Relaxed structures: F-43m GaAs(110) on Pnma SrTa2O6(100)

2 cells of GaAs(110) on 1 of SrTa2O6(100), with [001] along [001]; the film is strained by −0.7% and −4.6% in the plane and +1.2% along its normal. The learned potential PET-MAD placed the film on the substrate, for up to three pairs of terminations. DFT then relaxed up to 6 Å on each side of the interface, with the rest of the substrate held and the rest of the film rigid, and the same atoms of each slab alone.

The strained slab of F-43m GaAs(110) alone (24 As and 24 Ga atoms), relaxed in r2SCAN+rVV10:
48
Lattice="5.6083 0 0 0 7.6219 0 0 0 35.84" pbc="T T F"
As 4.385 1.881 6.524
As 4.385 5.692 6.524
Ga 3.156 3.786 7.238
Ga 3.156 7.597 7.238
Ga 5.518 1.882 8.717
Ga 5.519 5.693 8.717
As 1.377 3.787 8.847
As 1.377 7.598 8.847
As 4.214 1.882 10.812
As 4.214 5.693 10.812
Ga 2.753 3.787 10.865
Ga 2.753 7.598 10.865
Ga 5.543 1.88 12.862
As 1.384 3.787 12.862
Ga 5.543 5.691 12.862
As 1.384 7.597 12.862
As 4.188 1.881 14.884
Ga 2.739 3.785 14.884
As 4.188 5.692 14.884
Ga 2.739 7.596 14.884
Ga 5.543 1.88 16.907
As 1.384 3.787 16.907
Ga 5.543 5.691 16.907
As 1.384 7.597 16.907
As 4.188 1.881 18.929
Ga 2.739 3.785 18.929
As 4.188 5.692 18.929
Ga 2.739 7.596 18.929
Ga 5.543 1.88 20.951
As 1.384 3.787 20.951
Ga 5.543 5.691 20.951
As 1.384 7.597 20.951
As 4.188 1.881 22.973
Ga 2.739 3.785 22.973
As 4.188 5.692 22.973
Ga 2.739 7.596 22.973
Ga 5.559 1.879 24.971
As 1.41 3.784 25.015
Ga 5.559 5.689 24.971
As 1.41 7.595 25.015
As 4.183 1.875 26.985
As 4.183 5.686 26.985
Ga 2.719 3.781 27.114
Ga 2.719 7.592 27.114
Ga 0.353 1.871 28.598
Ga 0.353 5.682 28.598
As 1.582 3.777 29.305
As 1.582 7.588 29.305
